Relaxed structures from a DFT study of Ru(acac)3 adsorbed on amorphous Al2O3 with 7.2 OH per nm²

They can include metastable forms and reference structures, such as a clean host or a free molecule. Learned potentials proposed many of the starting structures, and made any amorphous part.

A slab (Al72C15H49O128Ru, net moment 1 μB), relaxed in r2SCAN+rVV10 with the first 104 atoms held:
265
Lattice="14.9465 0 0 -0.4733 14.8365 0 0 0 36" pbc="T T F"
H 10.179 3.767 5
H 2.469 11.185 5
H 1.038 0.044 5.199
H 8.275 7.462 5.199
H 3.041 3.541 5.731
H 10.277 10.959 5.731
O 0.355 0.411 5.761
O 10.582 3.503 5.829
O 7.592 7.829 5.761
O 2.872 10.921 5.829
H 12.92 3.476 6.071
H 5.21 10.895 6.071
O 3.419 3.941 6.52
O 10.655 11.36 6.52
H 5.532 0.909 6.611
H 12.769 8.327 6.611
O 12.959 4.206 6.703
H 6.51 6.627 6.696
O 5.249 11.624 6.703
H 13.746 14.045 6.696
O 0.907 3.279 6.923
O 9.609 5.759 6.856
O 8.144 10.697 6.923
O 1.899 13.177 6.856
O 2.869 1.349 7.008
O 5.553 1.782 7.013
O 10.105 8.767 7.008
O 12.79 9.2 7.013
O 9.796 0.95 7.106
Al 0.861 1.464 7.097
Al 9.611 2.621 7.104
O 7.967 3.343 7.13
Al 11.228 4.802 7.081
O 2.086 8.368 7.106
Al 8.097 8.883 7.097
Al 1.901 10.039 7.104
O 0.257 10.761 7.13
Al 3.518 12.22 7.081
O 6.423 5.827 7.281
O 13.659 13.245 7.281
Al 8.091 5.105 7.485
Al 0.382 12.523 7.485
Al 4.02 2.601 7.626
O 11.853 6.381 7.639
Al 11.257 10.019 7.626
O 4.143 13.8 7.639
O 14.057 1.818 7.656
O 6.348 9.236 7.656
Al 2.06 4.405 7.78
Al 10.14 7.227 7.85
Al 9.296 11.824 7.78
Al 2.43 14.646 7.85
Al 14.329 3.701 7.858
Al 6.62 11.12 7.858
O 3.364 5.818 8.201
O 10.601 13.236 8.201
Al 6.812 2.434 8.336
O 10.482 3.667 8.326
Al 14.049 9.853 8.336
O 2.772 11.086 8.326
Al 10.332 0.011 8.432
O 1.192 0.202 8.424
Al 2.622 7.429 8.432
O 8.428 7.62 8.424
O 5.396 3.583 8.509
O 0.506 5.039 8.528
Al 5.085 5.312 8.5
O 12.633 11.001 8.509
O 7.743 12.458 8.528
Al 12.322 12.73 8.5
O 2.82 3.28 8.972
O 10.057 10.698 8.972
Al 12.64 7.015 9.114
Al 4.93 14.433 9.114
O 6.635 0.832 9.174
Al 13.199 1.683 9.16
O 8.344 5.219 9.245
O 13.872 8.251 9.174
Al 5.489 9.102 9.16
O 0.634 12.637 9.245
O 11.574 0.961 9.329
O 3.864 8.38 9.329
O 13.266 3.426 9.36
O 5.556 10.844 9.36
O 3.74 0.205 9.503
O 10.977 7.623 9.503
O 8.234 2.634 9.619
O 0.524 10.053 9.619
Al 7.493 6.851 9.739
O 1.411 7.275 9.674
Al -0.216 14.27 9.739
O 8.648 14.694 9.674
Al 9.451 3.925 9.782
Al 1.741 11.344 9.782
O 5.783 6.028 9.955
O 13.02 13.446 9.955
O 13.334 5.786 10.122
O 5.624 13.205 10.122
Al 0.323 5.853 10.183
Al 7.559 13.271 10.183
O 14.385 0.993 10.252
O 6.675 8.411 10.252
Al 7.978 1.094 10.604
Al 0.268 8.512 10.604
Al 2.655 3.535 10.646
Al 9.886 10.979 10.645
Al 12.51 4.332 10.696
Al 4.809 11.745 10.705
O 2.997 11.905 10.944
O 10.706 4.456 10.957
Al 2.928 0.393 11.084
Al 11.049 0.918 11.082
Al 10.181 7.836 11.089
Al 3.342 8.335 11.082
O 1.113 4.377 11.174
O 8.626 6.931 11.207
O 8.354 11.8 11.206
O 0.898 14.342 11.211
O 3.989 4.335 11.506
O 11.239 11.764 11.502
O 9.553 1.706 11.564
O 2.795 2.075 11.567
O 0.138 6.922 11.621
O 1.843 9.121 11.565
O 10.07 9.527 11.587
O 7.395 14.334 11.622
O 12.369 2.035 11.676
Al 5.18 5.748 11.684
O 4.659 9.434 11.661
Al 12.421 13.172 11.682
O 6.616 1.671 11.76
O 13.891 9.125 11.788
Al 13.966 1.24 11.899
Al 6.25 8.65 11.902
O 3.709 6.908 12.061
O 10.954 14.336 12.064
O 11.39 7.212 12.178
O 3.601 14.577 12.246
O 6.647 4.757 12.297
O 13.899 12.197 12.329
O 12.703 4.517 12.51
O 6.228 7.053 12.526
O 5.032 11.907 12.482
O 13.458 14.485 12.526
Al 7.816 6.272 12.694
Al 0.102 13.703 12.706
Al 5.402 0.767 12.809
Al 6.64 3.096 12.804
Al 0.667 3.874 12.848
Al 10.829 4.836 12.813
Al 12.661 8.226 12.788
Al 13.906 10.542 12.848
Al 3.25 12.345 12.812
Al 7.875 11.299 12.896
O 14.509 2.501 12.977
O 6.816 9.896 12.974
Al 10.896 10.846 13.036
Al 3.685 3.466 13.066
Al 9.474 2.043 13.307
O 9.106 5.152 13.343
Al 0.334 6.904 13.326
Al 1.793 9.51 13.302
Al 7.535 14.285 13.33
Al 4.857 10.255 13.42
O 1.464 12.658 13.39
O 5.062 2.466 13.482
Al 12.557 2.781 13.464
O 10.796 3.156 13.545
O 12.307 9.895 13.507
O 3.095 10.634 13.524
H 8.669 4.225 13.646
H 1.07 11.741 13.69
O 8.076 2.941 13.777
O 2.049 3.19 13.753
O 0.096 5.223 13.8
O 0.395 10.391 13.811
O 9.281 10.565 13.789
O 1.264 0.067 13.923
O 9.481 0.328 13.877
O 4.011 5.108 13.921
Al 3.502 7 13.927
O 13.617 7.231 13.928
O 8.552 7.448 13.905
O 1.781 7.778 13.879
O 11.187 12.511 13.921
O 7.362 12.635 13.898
Al 10.717 14.393 13.922
O 5.917 14.679 13.936
Al 13.16 5.443 14.08
O 12.309 1.084 14.184
O 4.583 8.526 14.151
O 11.385 5.741 14.328
O 3.728 13.16 14.403
Al 1.511 1.689 14.577
Al 8.751 9.056 14.592
Al 5.527 12.949 14.597
Al 2.241 14.065 14.712
Al 9.862 6.519 14.833
O 13.119 3.79 14.942
H 4.074 5.053 14.889
H 11.207 12.426 14.888
O 5.403 11.109 14.954
O 3.122 0.984 15.118
H 12.609 0.992 15.096
H 4.859 8.469 15.074
H 13.929 3.416 15.344
O 10.284 8.304 15.282
H 6.18 10.681 15.363
O 3.536 6.688 15.698
O 10.755 14.125 15.711
O 0.419 2.221 15.818
O 7.61 9.532 15.821
H 10.911 8.621 15.93
H 3.472 1.206 15.997
H 2.957 7.217 16.246
H 10.105 14.632 16.199
O 9.2 5.901 16.297
O 5.783 13.383 16.347
O 1.74 13.477 16.346
H 8.368 13.243 16.413
H 9.261 4.967 16.489
H 7.407 8.873 16.488
H 2.094 12.59 16.489
H 0.328 1.654 16.595
H 7.898 11.592 16.737
H 2.417 3.82 16.802
H 4.137 3.548 17.098
C 7.883 12.606 17.153
H 12.114 14.75 17.297
C 6.464 13.033 17.363
C 3.166 3.663 17.586
O 2.991 1.326 17.678
O 0.467 0.216 17.999
H 13.243 1.374 18.083
H 8.454 12.606 18.081
C 13.074 0.305 18.201
H 3.191 4.543 18.224
O 3.774 13.758 18.185
Ru 1.842 14.343 18.236
C 2.824 2.414 18.333
C 13.897 14.427 18.41
C 5.937 13.017 18.661
H 0.17 10.168 18.941
O 1.253 12.542 18.851
H 12.39 0.129 19.032
C 13.893 13.146 18.97
C 4.625 13.343 19.034
C 0.032 12.281 19.134
H 12.923 12.759 19.255
H 6.603 12.705 19.453
C 2.368 2.466 19.654
C -0.192 10.897 19.668
H 13.706 10.703 19.881
O 2.19 0.131 20.112
H 2.277 3.444 20.104
C 2.115 1.362 20.468
C 4.227 13.235 20.477
H 0.395 10.76 20.579
H 3.244 12.772 20.555
H 4.139 14.236 20.905
H 4.959 12.67 21.052
C 1.742 1.557 21.907
H 0.749 1.137 22.081
H 1.745 2.606 22.194
H 2.437 1.004 22.542

A slab (Al72C15H49O128Ru, net moment 1 μB), relaxed in r2SCAN+rVV10 with the first 104 atoms held:
265
Lattice="14.9465 0 0 -0.4733 14.8365 0 0 0 36" pbc="T T F"
H 10.179 3.767 5
H 2.469 11.185 5
H 1.038 0.044 5.199
H 8.275 7.462 5.199
H 3.041 3.541 5.731
H 10.277 10.959 5.731
O 0.355 0.411 5.761
O 10.582 3.503 5.829
O 7.592 7.829 5.761
O 2.872 10.921 5.829
H 12.92 3.476 6.071
H 5.21 10.895 6.071
O 3.419 3.941 6.52
O 10.655 11.36 6.52
H 5.532 0.909 6.611
H 12.769 8.327 6.611
O 12.959 4.206 6.703
H 6.51 6.627 6.696
O 5.249 11.624 6.703
H 13.746 14.045 6.696
O 0.907 3.279 6.923
O 9.609 5.759 6.856
O 8.144 10.697 6.923
O 1.899 13.177 6.856
O 2.869 1.349 7.008
O 5.553 1.782 7.013
O 10.105 8.767 7.008
O 12.79 9.2 7.013
O 9.796 0.95 7.106
Al 0.861 1.464 7.097
Al 9.611 2.621 7.104
O 7.967 3.343 7.13
Al 11.228 4.802 7.081
O 2.086 8.368 7.106
Al 8.097 8.883 7.097
Al 1.901 10.039 7.104
O 0.257 10.761 7.13
Al 3.518 12.22 7.081
O 6.423 5.827 7.281
O 13.659 13.245 7.281
Al 8.091 5.105 7.485
Al 0.382 12.523 7.485
Al 4.02 2.601 7.626
O 11.853 6.381 7.639
Al 11.257 10.019 7.626
O 4.143 13.8 7.639
O 14.057 1.818 7.656
O 6.348 9.236 7.656
Al 2.06 4.405 7.78
Al 10.14 7.227 7.85
Al 9.296 11.824 7.78
Al 2.43 14.646 7.85
Al 14.329 3.701 7.858
Al 6.62 11.12 7.858
O 3.364 5.818 8.201
O 10.601 13.236 8.201
Al 6.812 2.434 8.336
O 10.482 3.667 8.326
Al 14.049 9.853 8.336
O 2.772 11.086 8.326
Al 10.332 0.011 8.432
O 1.192 0.202 8.424
Al 2.622 7.429 8.432
O 8.428 7.62 8.424
O 5.396 3.583 8.509
O 0.506 5.039 8.528
Al 5.085 5.312 8.5
O 12.633 11.001 8.509
O 7.743 12.458 8.528
Al 12.322 12.73 8.5
O 2.82 3.28 8.972
O 10.057 10.698 8.972
Al 12.64 7.015 9.114
Al 4.93 14.433 9.114
O 6.635 0.832 9.174
Al 13.199 1.683 9.16
O 8.344 5.219 9.245
O 13.872 8.251 9.174
Al 5.489 9.102 9.16
O 0.634 12.637 9.245
O 11.574 0.961 9.329
O 3.864 8.38 9.329
O 13.266 3.426 9.36
O 5.556 10.844 9.36
O 3.74 0.205 9.503
O 10.977 7.623 9.503
O 8.234 2.634 9.619
O 0.524 10.053 9.619
Al 7.493 6.851 9.739
O 1.411 7.275 9.674
Al -0.216 14.27 9.739
O 8.648 14.694 9.674
Al 9.451 3.925 9.782
Al 1.741 11.344 9.782
O 5.783 6.028 9.955
O 13.02 13.446 9.955
O 13.334 5.786 10.122
O 5.624 13.205 10.122
Al 0.323 5.853 10.183
Al 7.559 13.271 10.183
O 14.385 0.993 10.252
O 6.675 8.411 10.252
Al 7.978 1.094 10.604
Al 0.268 8.512 10.604
Al 2.655 3.535 10.646
Al 9.886 10.979 10.645
Al 12.511 4.332 10.697
Al 4.809 11.745 10.705
O 2.997 11.905 10.944
O 10.707 4.456 10.957
Al 2.928 0.393 11.084
Al 11.049 0.918 11.083
Al 10.181 7.836 11.089
Al 3.342 8.334 11.083
O 1.114 4.377 11.175
O 8.626 6.931 11.207
O 8.355 11.801 11.206
O 0.898 14.342 11.212
O 3.989 4.335 11.507
O 11.24 11.764 11.503
O 9.553 1.705 11.565
O 2.794 2.074 11.567
O 0.138 6.921 11.621
O 1.843 9.121 11.565
O 10.069 9.527 11.586
O 7.394 14.334 11.622
O 12.37 2.035 11.676
Al 5.18 5.748 11.684
O 4.659 9.433 11.661
Al 12.422 13.172 11.682
O 6.616 1.672 11.76
O 13.891 9.125 11.788
Al 13.967 1.24 11.899
Al 6.251 8.649 11.902
O 3.709 6.908 12.062
O 10.954 14.336 12.064
O 11.39 7.212 12.179
O 3.602 14.576 12.245
O 6.647 4.756 12.298
O 13.899 12.197 12.33
O 12.703 4.517 12.51
O 6.228 7.053 12.526
O 5.033 11.906 12.482
O 13.459 14.485 12.527
Al 7.816 6.272 12.694
Al 0.102 13.703 12.707
Al 5.403 0.767 12.809
Al 6.64 3.096 12.805
Al 0.668 3.873 12.849
Al 10.829 4.836 12.813
Al 12.661 8.226 12.788
Al 13.906 10.542 12.848
Al 3.25 12.346 12.812
Al 7.875 11.299 12.896
O 14.51 2.501 12.978
O 6.816 9.895 12.974
Al 10.896 10.846 13.036
Al 3.685 3.466 13.067
Al 9.475 2.043 13.308
O 9.107 5.152 13.343
Al 0.334 6.904 13.326
Al 1.794 9.51 13.302
Al 7.535 14.285 13.33
Al 4.857 10.255 13.421
O 1.465 12.658 13.39
O 5.062 2.465 13.483
Al 12.557 2.781 13.464
O 10.797 3.156 13.546
O 12.307 9.895 13.507
O 3.095 10.635 13.523
H 8.67 4.225 13.646
H 1.071 11.741 13.69
O 8.077 2.941 13.777
O 2.05 3.189 13.754
O 0.097 5.222 13.8
O 0.395 10.39 13.81
O 9.281 10.565 13.788
O 1.264 0.066 13.925
O 9.481 0.328 13.878
O 4.01 5.108 13.922
Al 3.502 7 13.927
O 13.617 7.23 13.928
O 8.551 7.448 13.905
O 1.781 7.778 13.879
O 11.187 12.511 13.921
O 7.362 12.635 13.898
Al 10.718 14.393 13.922
O 5.917 14.679 13.937
Al 13.161 5.442 14.081
O 12.309 1.084 14.184
O 4.582 8.526 14.152
O 11.386 5.74 14.329
O 3.729 13.161 14.402
Al 1.512 1.689 14.58
Al 8.751 9.056 14.592
Al 5.528 12.949 14.597
Al 2.241 14.064 14.715
Al 9.862 6.519 14.833
O 13.12 3.79 14.942
H 4.071 5.053 14.891
H 11.209 12.427 14.888
O 5.403 11.109 14.954
O 3.122 0.982 15.123
H 12.606 0.992 15.097
H 4.859 8.469 15.074
H 13.929 3.415 15.345
O 10.284 8.305 15.281
H 6.179 10.681 15.364
O 3.537 6.689 15.698
O 10.758 14.126 15.712
O 0.422 2.223 15.822
O 7.611 9.532 15.821
H 10.912 8.622 15.928
H 3.47 1.204 16.003
H 2.954 7.215 16.245
H 10.107 14.63 16.201
O 9.2 5.901 16.296
O 5.783 13.383 16.347
O 1.743 13.473 16.349
H 8.37 13.241 16.407
H 9.267 4.968 16.492
H 7.41 8.875 16.491
H 2.102 12.588 16.492
H 0.325 1.654 16.596
H 7.896 11.592 16.739
H 2.427 3.82 16.813
H 4.147 3.544 17.104
C 7.886 12.608 17.151
H 12.118 14.755 17.313
C 6.467 13.039 17.363
C 3.178 3.66 17.594
O 2.995 1.323 17.683
O 0.468 0.209 18.004
H 13.246 1.371 18.111
H 8.459 12.611 18.077
C 13.077 0.301 18.221
H 3.205 4.538 18.234
O 3.777 13.756 18.187
Ru 1.845 14.34 18.239
C 2.834 2.41 18.34
C 13.901 14.422 18.422
C 5.945 13.031 18.663
H 0.059 10.169 18.877
O 1.26 12.539 18.857
H 12.393 0.117 19.05
C 13.899 13.142 18.985
C 4.633 13.356 19.037
C 0.04 12.277 19.142
H 12.931 12.755 19.274
H 6.614 12.727 19.455
C 2.381 2.461 19.662
C -0.186 10.888 19.662
H 13.734 10.729 19.98
O 2.194 0.126 20.115
H 2.295 3.438 20.115
C 2.126 1.356 20.474
H 0.491 10.695 20.496
C 4.24 13.259 20.483
H 3.261 12.787 20.568
H 4.143 14.264 20.899
H 4.978 12.707 21.061
C 1.766 1.548 21.917
H 0.798 1.082 22.112
H 1.726 2.599 22.193
H 2.498 1.037 22.546

A slab (Al72C15H49O128Ru, net moment 1 μB), relaxed in r2SCAN+rVV10 with the first 104 atoms held:
265
Lattice="14.9465 0 0 -0.4733 14.8365 0 0 0 36" pbc="T T F"
H 10.179 3.767 5
H 2.469 11.185 5
H 1.038 0.044 5.199
H 8.275 7.462 5.199
H 3.041 3.541 5.731
H 10.277 10.959 5.731
O 0.355 0.411 5.761
O 10.582 3.503 5.829
O 7.592 7.829 5.761
O 2.872 10.921 5.829
H 12.92 3.476 6.071
H 5.21 10.895 6.071
O 3.419 3.941 6.52
O 10.655 11.36 6.52
H 5.532 0.909 6.611
H 12.769 8.327 6.611
O 12.959 4.206 6.703
H 6.51 6.627 6.696
O 5.249 11.624 6.703
H 13.746 14.045 6.696
O 0.907 3.279 6.923
O 9.609 5.759 6.856
O 8.144 10.697 6.923
O 1.899 13.177 6.856
O 2.869 1.349 7.008
O 5.553 1.782 7.013
O 10.105 8.767 7.008
O 12.79 9.2 7.013
O 9.796 0.95 7.106
Al 0.861 1.464 7.097
Al 9.611 2.621 7.104
O 7.967 3.343 7.13
Al 11.228 4.802 7.081
O 2.086 8.368 7.106
Al 8.097 8.883 7.097
Al 1.901 10.039 7.104
O 0.257 10.761 7.13
Al 3.518 12.22 7.081
O 6.423 5.827 7.281
O 13.659 13.245 7.281
Al 8.091 5.105 7.485
Al 0.382 12.523 7.485
Al 4.02 2.601 7.626
O 11.853 6.381 7.639
Al 11.257 10.019 7.626
O 4.143 13.8 7.639
O 14.057 1.818 7.656
O 6.348 9.236 7.656
Al 2.06 4.405 7.78
Al 10.14 7.227 7.85
Al 9.296 11.824 7.78
Al 2.43 14.646 7.85
Al 14.329 3.701 7.858
Al 6.62 11.12 7.858
O 3.364 5.818 8.201
O 10.601 13.236 8.201
Al 6.812 2.434 8.336
O 10.482 3.667 8.326
Al 14.049 9.853 8.336
O 2.772 11.086 8.326
Al 10.332 0.011 8.432
O 1.192 0.202 8.424
Al 2.622 7.429 8.432
O 8.428 7.62 8.424
O 5.396 3.583 8.509
O 0.506 5.039 8.528
Al 5.085 5.312 8.5
O 12.633 11.001 8.509
O 7.743 12.458 8.528
Al 12.322 12.73 8.5
O 2.82 3.28 8.972
O 10.057 10.698 8.972
Al 12.64 7.015 9.114
Al 4.93 14.433 9.114
O 6.635 0.832 9.174
Al 13.199 1.683 9.16
O 8.344 5.219 9.245
O 13.872 8.251 9.174
Al 5.489 9.102 9.16
O 0.634 12.637 9.245
O 11.574 0.961 9.329
O 3.864 8.38 9.329
O 13.266 3.426 9.36
O 5.556 10.844 9.36
O 3.74 0.205 9.503
O 10.977 7.623 9.503
O 8.234 2.634 9.619
O 0.524 10.053 9.619
Al 7.493 6.851 9.739
O 1.411 7.275 9.674
Al -0.216 14.27 9.739
O 8.648 14.694 9.674
Al 9.451 3.925 9.782
Al 1.741 11.344 9.782
O 5.783 6.028 9.955
O 13.02 13.446 9.955
O 13.334 5.786 10.122
O 5.624 13.205 10.122
Al 0.323 5.853 10.183
Al 7.559 13.271 10.183
O 14.385 0.993 10.252
O 6.675 8.411 10.252
Al 7.978 1.094 10.604
Al 0.268 8.512 10.604
Al 2.662 3.551 10.641
Al 9.897 10.971 10.642
Al 12.513 4.327 10.697
Al 4.798 11.748 10.701
O 2.997 11.886 10.95
O 10.708 4.464 10.951
Al 2.937 0.411 11.085
Al 11.055 0.918 11.085
Al 10.175 7.828 11.086
Al 3.337 8.338 11.088
O 1.122 4.372 11.181
O 8.614 6.938 11.22
O 8.361 11.793 11.194
O 0.906 14.357 11.214
O 3.998 4.34 11.501
O 11.237 11.757 11.503
O 9.555 1.701 11.565
O 2.821 2.096 11.57
O 0.138 6.925 11.612
O 1.84 9.119 11.576
O 10.056 9.515 11.576
O 7.385 14.34 11.62
O 12.367 2.045 11.667
Al 5.177 5.754 11.698
O 4.65 9.464 11.669
Al 12.426 13.164 11.693
O 6.643 1.701 11.757
O 13.864 9.114 11.765
Al 13.957 1.237 11.899
Al 6.245 8.664 11.896
O 3.723 6.923 12.073
O 10.967 14.34 12.072
O 11.37 7.183 12.185
O 3.674 14.606 12.167
O 6.649 4.777 12.324
O 13.872 12.184 12.336
O 12.704 4.529 12.507
O 6.225 7.076 12.537
O 4.986 11.961 12.515
O 13.472 14.486 12.54
Al 7.81 6.294 12.718
Al 0.117 13.719 12.725
Al 5.431 0.785 12.757
Al 6.652 3.115 12.819
Al 10.847 4.871 12.802
Al 12.658 8.201 12.777
Al 13.886 10.523 12.839
Al 3.121 12.309 12.813
Al 0.69 3.833 12.858
Al 7.92 11.259 12.875
O 14.498 2.496 12.974
Al 3.678 3.43 13.048
O 6.774 9.932 12.963
Al 10.908 10.847 13.046
Al 9.49 2.059 13.305
O 9.12 5.175 13.335
Al 0.342 6.883 13.312
Al 1.781 9.472 13.324
O 1.393 12.578 13.309
Al 7.589 14.293 13.323
O 5.071 2.449 13.483
Al 12.56 2.793 13.467
O 10.802 3.179 13.534
O 12.293 9.862 13.505
Al 4.838 10.22 13.46
O 3.083 10.616 13.539
H 0.987 11.686 13.643
H 8.704 4.269 13.657
O 8.083 2.934 13.79
O 2.064 3.134 13.772
O 0.109 5.202 13.769
O 0.362 10.322 13.809
O 9.291 10.533 13.787
O 7.348 12.622 13.808
O 1.341 0.057 13.944
O 9.504 0.34 13.882
O 4.018 5.087 13.901
O 13.626 7.214 13.913
O 1.791 7.737 13.877
O 11.193 12.495 13.912
Al 10.749 14.399 13.946
O 5.923 14.639 13.899
Al 3.52 6.987 13.956
O 8.533 7.446 13.972
Al 13.171 5.432 14.085
Al 5.452 12.864 14.09
O 12.32 1.102 14.19
O 4.58 8.537 14.191
O 11.397 5.749 14.345
O 3.678 13.212 14.345
Al 1.499 1.672 14.672
Al 8.765 9.058 14.663
H 4.276 5.018 14.835
O 13.125 3.796 14.939
Al 9.869 6.507 14.852
O 5.398 11.223 14.944
H 11.242 12.435 14.883
Al 2.194 14.022 14.92
H 12.752 0.963 15.042
H 4.683 8.508 15.153
H 13.927 3.384 15.341
O 10.277 8.288 15.348
H 6.206 10.84 15.344
O 2.974 0.945 15.454
H 5.674 1.242 15.722
O 3.676 6.828 15.723
O 10.821 14.065 15.695
O 0.281 2.234 15.784
O 7.601 9.635 15.813
H 7.181 2.159 15.898
H 0.161 5.675 15.927
H 10.959 8.622 15.93
H 3.499 1.416 16.129
O 9.207 5.765 16.266
H 3.119 6.258 16.261
O 1.513 13.224 16.284
H 10.377 14.643 16.314
C 6.256 1.869 16.392
H 1.707 12.296 16.415
H 7.339 9.06 16.534
H 9.659 4.988 16.595
H 0.734 7.182 16.62
H 0.587 2.33 16.698
H 7.13 4.36 16.784
C 0.192 6.258 16.846
C 5.473 3.047 16.862
O 4.196 2.835 17.018
C 6.112 4.244 17.136
H 14.136 6.512 17.187
H 5.721 7.3 17.203
H 6.5 1.272 17.278
O 2.017 4.913 17.414
H 7.312 6.536 17.493
H 0.572 14.421 17.84
C 5.57 5.33 17.861
C 0.955 5.464 17.859
C 6.293 6.641 17.865
O 1.825 2.288 18.374
H 14.829 0.739 18.527
Ru 3.215 3.73 18.533
O 4.495 5.288 18.53
C 0.807 0.196 18.72
H 6.276 7.075 18.865
C 1.928 1.153 18.966
C 0.501 5.422 19.183
H 14.513 5.922 19.392
H 0.198 14.357 19.564
O 4.437 2.678 19.704
C 3.006 0.761 19.771
C 4.154 1.491 20.092
O 2.343 4.331 20.212
H 2.466 14.604 20.192
C 1.202 4.907 20.272
H 6.16 0.886 20.473
C 5.195 0.879 20.983
H 4.472 14.697 21.271
C 0.651 5.044 21.659
H 14.63 5.539 21.67
H 5.306 1.493 21.879
H 0.561 4.053 22.108
H 1.356 5.609 22.272
